Relaxed surfaces of Ca2NI (R-3m)

Miller indices refer to the conventional cell with roughly a = 3.8 Å, c = 21.5 Å. A slab's termination, or an adsorbate's site, needn't be the most stable one. Unless it was free, the lattice is the bulk crystal's, which may come from another functional.

A (0001) slab (8 Ca, 4 I and 4 N atoms), relaxed in r2SCAN+rVV10:
16
Lattice="3.7893 0 0 0 6.5633 0 0 0 29.4501" pbc="T T F"
I 0 0.082 7.615
Ca 1.895 5.549 9.877
Ca 0 2.125 9.975
N 0 4.361 11.083
N 1.895 1.108 11.157
Ca 1.895 3.307 12.285
Ca 0 6.544 12.329
I 0 2.192 14.721
I 1.895 5.465 14.73
Ca 1.895 1.113 17.121
Ca 0 4.35 17.166
N 0 6.549 18.293
N 1.895 3.296 18.367
Ca 1.895 5.532 19.475
Ca 0 2.109 19.573
I 1.895 1.012 21.835

A (0001) slab (4 Ca, 2 I and 2 N atoms), relaxed in r2SCAN+rVV10 with the first 3 atoms held:
8
Lattice="3.7893 0 0 -1.8947 3.2817 0 0 0 27.0323" pbc="T T F"
I 0 0 12.307
Ca 0 2.188 14.725
N 1.895 1.094 15.915
Ca 0 0 7.599
N 0 2.188 8.697
Ca 1.895 1.094 9.992
Ca 0 0 17.206
I 0 2.188 19.497

A (10-14) slab (12 Ca, 6 I and 6 N atoms), relaxed in r2SCAN+rVV10:
24
Lattice="3.7893 0 0 0 8.4382 0 0 0 29.6868" pbc="T T F"
I 1.895 2.483 7.274
Ca 0 5.331 7.656
N 1.895 6.738 8.107
Ca 0 8.374 8.213
Ca 1.895 6.881 10.41
I 0 4.144 10.539
N 0 0.066 10.682
Ca 1.895 1.607 10.949
Ca 0 0.146 13.129
I 1.895 5.9 13.438
N 1.895 1.716 13.45
Ca 0 3.286 13.757
Ca 1.895 1.819 15.93
N 0 3.389 16.236
I 0 7.643 16.248
Ca 1.895 4.959 16.558
Ca 0 3.498 18.738
N 1.895 5.039 19.005
I 1.895 0.961 19.148
Ca 0 6.662 19.276
Ca 1.895 5.169 21.474
N 0 6.805 21.58
Ca 1.895 8.212 22.031
I 0 2.622 22.412

A (10-17) slab (28 Ca, 14 I and 14 N atoms), relaxed in r2SCAN+rVV10:
56
Lattice="7.5787 0 0 -1.8947 10.5209 0 0 0 30.7735" pbc="T T F"
I 0 6.861 7.054
Ca 1.83 4.922 8.634
Ca 5.749 4.921 8.634
Ca 1.896 1.883 8.914
Ca 5.683 1.884 8.925
N 3.788 3.409 8.933
N 0.001 3.338 9.019
I 1.911 9.703 9.333
I 5.666 9.696 9.342
Ca -0.001 7.407 10.669
Ca 3.79 7.438 10.785
N 1.896 5.831 10.92
N 5.683 5.829 10.921
Ca 3.789 4.214 11.108
Ca 0 4.178 11.166
I 1.899 1.596 12.001
I 5.68 1.602 12.014
Ca 1.89 9.757 12.987
Ca 5.689 9.759 12.982
N -0.001 8.17 13.109
N 3.79 8.17 13.112
Ca 1.879 6.569 13.23
Ca 5.699 6.569 13.236
I 0 4.044 14.305
I 3.789 4.054 14.283
Ca 1.898 1.595 15.289
Ca 5.681 1.595 15.29
N 0.001 0.001 15.385
N 1.894 10.52 15.389
Ca -0.003 8.926 15.485
Ca 3.792 8.926 15.484
I 1.894 6.477 16.468
I 5.685 6.467 16.49
Ca 0.016 3.952 17.543
Ca 3.774 3.952 17.538
N 1.895 2.351 17.665
N 5.684 2.351 17.662
Ca 0.005 0.764 17.786
Ca 3.784 0.762 17.792
I -0.004 8.925 18.772
I 3.793 8.919 18.76
Ca 1.894 6.343 19.608
Ca 5.684 6.307 19.665
N -0.001 4.69 19.854
N 3.791 4.692 19.852
Ca 5.683 3.083 19.988
Ca 1.896 3.114 20.104
I -0.016 0.818 21.44
I 3.807 0.825 21.432
N 5.685 7.112 21.84
N 1.894 7.183 21.755
Ca 3.79 8.637 21.849
Ca -0.001 8.638 21.86
Ca 0.065 5.599 22.14
Ca 3.725 5.6 22.14
I 1.895 3.66 23.72

A (1 0 -1 10) slab (14 Ca, 7 I and 7 N atoms), relaxed in r2SCAN+rVV10:
28
Lattice="3.7893 0 0 0 13.1041 0 0 0 26.6429" pbc="T T F"
I 0 11.832 6.81
Ca 0 8.782 7.705
N 1.895 7.248 8.18
Ca 0 5.761 8.334
I 1.895 2.976 9.167
Ca 1.895 11.388 9.321
N 0 9.823 9.887
Ca 1.895 8.291 10.273
Ca 0 1.078 11.082
I 0 5.806 11.473
N 1.895 12.623 11.485
Ca 0 11.028 11.926
Ca 1.895 3.695 12.954
N 0 2.146 13.321
I 1.895 8.698 13.321
Ca 1.895 0.597 13.689
Ca 0 6.368 14.717
N 1.895 4.774 15.158
I 0 11.591 15.17
Ca 0 3.215 15.561
Ca 1.895 9.106 16.37
N 0 7.574 16.756
Ca 1.895 6.009 17.322
I 1.895 1.316 17.476
Ca 0 11.635 18.309
N 1.895 10.149 18.463
Ca 0 8.615 18.938
I 0 5.565 19.833
